Relaxed structures: Ia-3 Lu2O3(110) on R-3 MgTiO3(10-14)

1 cell of Lu2O3(110) on 2 of MgTiO3(10-14), with [1-11] along [3-2-1-1]; the film is strained by +2.5% and −1.5% in the plane and −0.2% along its normal. The learned potential PET-MAD placed the film on the substrate, for up to three pairs of terminations. DFT then relaxed up to 6 Å on each side of the interface, with the rest of the substrate held and the rest of the film rigid, and the same atoms of each slab alone.

The strained slab of Ia-3 Lu2O3(110) alone (40 Lu and 60 O atoms), relaxed in r2SCAN+rVV10:
100
Lattice="5.0446 7.4233 0 -5.0446 7.4233 0 0 0 30.24" pbc="T T F"
O -1.738 6.123 6.8
Lu -0.282 0.935 6.904
O 0.964 2.676 6.93
O -0.968 9.641 6.899
Lu -0.52 4.306 7.075
O 3.937 6.357 7.057
O 3.328 9.789 7.121
Lu -0.57 11.699 7.1
O 0.922 5.804 7.21
Lu -0.249 7.641 7.255
Lu -2.665 9.601 8.417
O 1.012 11.785 8.389
O -4.134 7.86 8.53
Lu -2.729 6.125 8.687
Lu 2.358 6.192 8.658
O 1.391 8.138 8.678
O -1.734 11.581 8.803
O -1.32 4.434 9.018
O -1.389 7.831 9.032
Lu 2.303 10.082 8.965
Lu -0.171 11.979 10.343
O 1.409 2.501 10.366
O 0.912 5.9 10.398
O 3.68 6.454 10.486
Lu 0.163 0.578 10.561
O -1.376 2.1 10.605
Lu 0.19 7.969 10.55
O -3.679 6.052 10.689
O 0.88 10.087 10.701
Lu -0.143 4.026 10.772
O -1.378 8.077 12.028
Lu 2.348 5.888 12.115
O -1.261 11.542 12.116
O -1.729 4.429 12.252
Lu -2.683 9.848 12.341
Lu 2.36 9.847 12.34
O 1.402 7.842 12.429
Lu -2.672 6.383 12.566
O -4.108 8.153 12.568
O 1.054 4.188 12.653
Lu -0.168 8.243 13.917
O -1.22 2.181 13.993
O 3.344 6.215 13.997
Lu -0.513 4.274 14.145
O 1.056 10.17 14.079
Lu -0.484 11.698 14.147
O 1.047 13.239 14.216
O -1.212 6.362 14.299
O -1.705 9.771 14.298
Lu -0.157 0.315 14.381
O 1.043 4.376 15.641
O 0.937 7.845 15.729
Lu 2.378 9.595 15.724
O -3.626 8.14 15.869
O -1.747 4.133 16.04
Lu -2.684 6.138 15.954
Lu 2.361 6.137 15.954
Lu -2.704 10.103 16.182
O -1.263 11.851 16.179
O 3.676 7.896 16.267
Lu -0.168 4.536 17.526
O 1.381 9.921 17.611
O 0.888 13.332 17.609
O -1.373 6.455 17.693
Lu 0.189 0.575 17.762
Lu 0.162 7.996 17.762
O -1.381 9.523 17.828
O 0.895 2.669 17.914
O 1.37 6.06 17.911
Lu -0.156 11.452 17.991
O 3.669 8.075 19.254
O -1.239 4.143 19.365
Lu -2.688 5.884 19.372
O -1.741 11.852 19.497
Lu -2.673 9.846 19.58
Lu 2.36 9.858 19.569
O -3.627 7.838 19.659
Lu 2.375 6.402 19.781
O 0.918 8.155 19.836
O 1.03 11.609 19.913
Lu -0.117 0.832 21.19
O 1.055 2.73 21.291
O -1.662 6.227 21.258
O -1.224 9.592 21.294
Lu -0.44 4.292 21.45
O 1.094 5.87 21.531
O 3.839 6.364 21.546
O 3.348 9.804 21.514
Lu -0.528 11.671 21.51
Lu -0.083 7.796 21.833
O -4.076 7.821 22.948
O 1.074 11.757 22.901
Lu -2.633 9.522 22.951
Lu -2.638 6.172 23.128
Lu 2.451 6.155 23.071
O 1.639 8.154 23.229
Lu 2.372 10.213 23.285
O -2.034 11.563 23.257
O -1.259 4.383 23.44
O -1.404 7.881 23.515

The interface (40 Lu, 28 Mg, 144 O and 28 Ti atoms), relaxed in r2SCAN+rVV10:
240
Lattice="5.0446 7.4233 0 -5.0446 7.4233 0 0 0 50.4" pbc="T T F"
O -3.534 7.556 6.914
O 1.511 7.556 6.914
O 0.624 4.9 7.588
O -0.811 8.598 7.563
O 4.233 8.598 7.563
O 0.624 12.323 7.588
Ti 0.158 6.671 7.89
Ti 0.158 14.094 7.89
Mg 0.089 2.909 8.032
Mg 0.089 10.332 8.032
Ti -2.441 8.147 8.211
Ti 2.603 8.147 8.211
Mg -2.629 4.56 8.476
Mg 2.415 4.56 8.476
O -1.656 6.304 8.528
O 3.389 6.304 8.528
O -3.114 9.949 8.587
O 1.931 9.949 8.587
O -4.042 7.198 9.412
O 1.003 7.198 9.412
O -0.987 3.638 9.556
O -0.987 11.061 9.556
O -1.808 8.381 10.288
O 3.237 8.381 10.288
O 1.683 4.57 10.358
O 1.683 11.993 10.358
Mg -2.502 6.423 10.604
Mg 2.542 6.423 10.604
Ti -2.502 10.054 10.598
Ti 2.542 10.054 10.598
Mg 0.012 0.454 11.049
Mg 0.012 7.877 11.049
Ti 0.001 4.191 11.052
Ti 0.001 11.615 11.052
O 0.852 2.289 11.315
O 0.852 9.713 11.315
O -0.697 5.884 11.376
O -0.697 13.307 11.376
O -1.529 3.225 12.087
O -1.529 10.649 12.087
O -3.506 7.025 12.269
O 1.538 7.025 12.269
O 0.697 4.377 13.004
O -0.842 7.972 13.017
O 4.203 7.972 13.017
O 0.697 11.8 13.004
Mg 0 2.377 13.319
Ti 0 6.082 13.328
Mg 0 9.8 13.319
Ti 0 13.505 13.328
Ti -2.522 7.605 13.749
Ti 2.522 7.605 13.749
Mg -2.522 3.886 13.758
Mg 2.522 3.886 13.758
O -1.681 5.714 14.06
O 3.364 5.715 14.06
O -3.219 9.309 14.073
O 1.826 9.309 14.073
O -4.061 6.661 14.808
O 0.984 6.661 14.808
O -0.984 3.03 14.977
O -0.984 10.453 14.977
O 1.681 3.977 15.725
O -1.826 7.805 15.712
O 3.219 7.805 15.712
O 1.681 11.4 15.725
Mg -2.522 5.805 16.028
Mg 2.522 5.805 16.028
Ti -2.522 9.51 16.036
Ti 2.522 9.51 16.036
Ti 0 3.61 16.457
Mg 0 7.314 16.466
Ti 0 11.033 16.457
Mg 0 14.738 16.466
O 0.842 1.719 16.769
O -0.697 5.314 16.781
O 0.842 9.143 16.769
O -0.697 12.737 16.781
O -1.538 2.666 17.516
O -1.538 10.089 17.516
O -3.506 6.458 17.685
O 1.538 6.458 17.685
O 0.697 3.81 18.42
O -0.842 7.405 18.433
O 4.203 7.405 18.433
O 0.697 11.233 18.42
Mg 0 1.81 18.736
Ti 0 5.515 18.744
Mg 0 9.233 18.736
Ti 0 12.938 18.744
Ti -2.522 7.038 19.166
Ti 2.522 7.038 19.166
Mg -2.522 10.742 19.174
Mg 2.522 10.742 19.174
O -1.68 5.147 19.477
O 3.364 5.147 19.477
O -3.219 8.742 19.489
O 1.826 8.742 19.489
O -4.031 6.067 20.197
O 0.984 6.081 20.229
O -1.011 2.467 20.374
O -0.996 9.878 20.449
O -1.828 7.24 21.147
O 1.671 3.419 21.159
O 3.206 7.228 21.152
O 1.653 10.851 21.186
Mg 2.456 5.27 21.544
Ti -2.489 8.948 21.492
Ti 2.526 8.938 21.486
Mg -2.568 5.286 21.554
Mg 0.023 14.185 21.717
Ti -0.015 3.032 21.828
Mg -0.016 6.697 21.857
Ti 0.013 10.485 21.912
O -4.231 8.557 22.069
O 0.795 8.552 22.143
O -0.727 4.733 22.201
O -0.732 12.223 22.172
O 3.54 9.457 22.879
O -1.64 9.459 23.047
O -3.65 6.026 23.145
O 1.464 5.953 23.248
O 0.703 3.17 23.82
O 0.533 10.619 23.835
Mg 0.097 1.214 23.908
Mg -0.014 8.538 23.944
O -1.031 6.753 24.002
Ti -0.066 12.509 24.02
Ti -0.052 4.888 24.112
O 4.08 7.053 24.428
Mg -2.618 10.243 24.86
O -1.624 12.039 24.902
Ti -2.58 6.479 25.046
Ti 2.302 6.494 25.028
O -1.538 4.266 25.114
O -3.477 8.056 25.174
O 1.311 8.094 25.334
Mg 1.832 10.583 25.342
O 1.061 12.554 25.508
O 0.888 5.285 25.663
O -1.712 10.035 26.627
O -1.589 6.57 26.735
O 3.062 6.384 26.78
Lu 4.696 7.877 26.851
Lu -0.527 11.935 26.981
O 0.339 2.506 27.107
Lu -0.518 4.461 27.077
O 0.967 10.271 27.148
Lu -0.402 8.449 27.191
O 0.575 13.754 27.719
Lu -3.018 10.278 28.454
O 3.576 8.307 28.636
O -1.972 4.319 28.657
O 0.817 4.835 28.722
Lu -2.68 6.388 28.788
Lu 2.357 6.377 28.811
O 0.844 7.923 28.857
O -1.873 8.445 28.876
O -1.509 11.84 28.891
Lu 2.053 9.837 28.998
O 0.977 2.492 30.332
Lu -0.481 4.257 30.373
O -4.173 6.469 30.355
O 0.487 10.235 30.49
Lu -0.452 0.798 30.58
Lu -0.472 8.237 30.589
O -1.4 6.235 30.665
O 3.168 6.515 30.811
Lu -0.445 12.194 30.797
O 3.268 9.987 30.886
O 0.518 4.586 32.238
Lu -2.978 6.624 32.152
O 1.011 7.997 32.235
O -1.772 8.544 32.32
Lu 1.736 2.662 32.388
Lu 1.71 10.087 32.389
O -4.516 8.149 32.537
O -1.765 11.611 32.455
O 1.004 12.181 32.54
Lu 2.054 6.117 32.617
O -1.767 2.743 33.881
O -1.885 6.208 33.969
Lu -0.449 7.977 33.968
O 3.628 6.517 34.105
Lu -0.463 4.513 34.194
Lu -0.461 11.936 34.193
O 0.497 9.931 34.282
Lu -0.474 1.049 34.419
O 0.962 2.819 34.421
O 0.845 6.277 34.506
Lu 2.067 10.332 35.77
O -1.925 11.693 35.846
O -1.445 8.304 35.85
O 0.843 12.258 35.932
Lu -2.661 6.363 36.001
Lu 2.412 6.363 35.998
O -4.192 7.904 36.069
O -1.44 4.437 36.151
O 3.111 8.451 36.152
Lu -2.989 9.827 36.234
O 0.856 6.465 37.494
O 0.962 9.934 37.582
Lu -0.479 11.684 37.577
O 0.48 2.805 37.722
Lu -0.461 0.803 37.807
Lu -0.462 8.226 37.807
O 3.646 6.222 37.893
Lu -0.442 4.768 38.035
O -1.883 6.517 38.032
O -1.777 9.984 38.12
Lu 2.049 6.624 39.406
O -4.012 7.982 39.462
O 0.525 12.028 39.475
Lu 1.715 2.677 39.631
O 3.281 8.556 39.565
Lu 1.733 10.078 39.612
O -1.769 4.188 39.683
O 0.999 4.751 39.771
Lu -2.969 6.1 39.834
O 0.481 8.145 39.811
O 3.209 6.218 41.179
Lu 4.638 7.997 41.231
O -1.751 10.232 41.151
O -1.4 6.494 41.395
O 0.516 2.504 41.513
Lu -0.411 11.947 41.518
Lu -0.458 4.452 41.56
O 1.021 10.217 41.665
O -4.154 6.295 41.803
Lu -0.467 8.464 41.802
O 0.985 4.835 43.017
Lu -2.878 10.426 42.971
Lu -2.578 6.374 43.12
O 3.654 8.294 43.103
O -2.019 4.303 43.203
Lu 2.434 6.354 43.153
O 0.944 7.974 43.305
O -2.16 8.426 43.344
Lu 2.196 9.724 43.324
O -1.376 11.933 43.423

The strained slab of Ia-3 Lu2O3(110) alone (40 Lu and 60 O atoms), relaxed in r2SCAN+rVV10:
100
Lattice="5.0446 7.4233 0 -5.0446 7.4233 0 0 0 30.24" pbc="T T F"
O -1.731 10.204 6.808
O 3.199 6.253 6.873
Lu 4.594 7.842 7.027
O 0.279 2.484 7.125
O -1.083 6.506 7.08
Lu -0.519 4.496 7.239
Lu -0.5 11.892 7.186
O -4.21 6.304 7.418
Lu -0.507 8.556 7.37
O 0.915 10.256 7.374
Lu -3.044 10.283 8.489
O -1.916 4.279 8.728
O 0.828 4.775 8.767
Lu -2.599 6.387 8.795
Lu 2.357 6.355 8.849
O 3.6 8.243 8.77
O 0.864 7.923 8.99
O -1.906 8.471 8.994
O -1.483 11.853 9.031
Lu 2.034 9.807 9.098
O 0.965 2.486 10.434
O -4.164 6.461 10.358
Lu -0.47 4.227 10.479
O 0.493 10.227 10.607
Lu -0.448 0.781 10.703
O -1.391 6.216 10.748
Lu -0.455 8.219 10.69
O 3.167 6.5 10.904
Lu -0.439 12.188 10.902
O 3.281 9.982 10.992
Lu -2.968 6.612 12.244
O 0.528 4.573 12.329
O 1.021 7.985 12.327
O -1.763 8.531 12.411
Lu 1.746 2.649 12.48
Lu 1.72 10.074 12.48
O -1.755 11.598 12.546
O -4.506 8.136 12.629
O 1.014 12.168 12.632
Lu 2.064 6.104 12.709
O -1.757 2.73 13.973
O -1.875 6.195 14.06
Lu -0.439 7.964 14.059
O 3.638 6.505 14.196
Lu -0.453 4.5 14.286
Lu -0.451 11.923 14.284
O 0.507 9.918 14.373
Lu -0.464 1.036 14.511
O 0.972 2.806 14.513
O 0.855 6.264 14.598
O -1.436 8.291 15.942
Lu 2.077 10.319 15.862
O -1.916 11.68 15.938
O 0.853 12.246 16.024
Lu -2.651 6.35 16.092
Lu 2.421 6.35 16.09
O -1.431 4.424 16.243
O -4.183 7.892 16.16
O 3.121 8.438 16.244
Lu -2.979 9.814 16.326
O 0.865 6.452 17.586
O 0.972 9.921 17.674
Lu -0.469 11.671 17.669
O 0.49 2.793 17.814
Lu -0.452 0.79 17.898
Lu -0.452 8.213 17.899
O 3.656 6.209 17.985
Lu -0.432 4.756 18.127
O -1.873 6.504 18.123
O -1.768 9.972 18.212
Lu 2.059 6.612 19.497
O -4.003 7.97 19.553
O 0.535 12.016 19.567
Lu 1.724 2.665 19.723
O 3.291 8.544 19.657
Lu 1.743 10.065 19.704
O -1.759 4.175 19.775
O 1.008 4.739 19.863
Lu -2.959 6.087 19.925
O 0.491 8.132 19.903
O -1.741 10.219 21.243
O 3.219 6.205 21.271
Lu 4.647 7.985 21.323
O -1.391 6.481 21.487
O 0.525 2.492 21.605
Lu -0.401 11.935 21.609
Lu -0.448 4.439 21.652
O 1.031 10.205 21.757
O -4.145 6.283 21.894
Lu -0.457 8.451 21.894
O 0.995 4.822 23.109
Lu -2.868 10.413 23.063
Lu 2.443 6.341 23.244
Lu -2.569 6.361 23.212
O 3.664 8.281 23.195
O -2.009 4.29 23.295
O 0.953 7.961 23.396
O -2.15 8.413 23.436
Lu 2.206 9.712 23.416
O -1.366 11.92 23.515
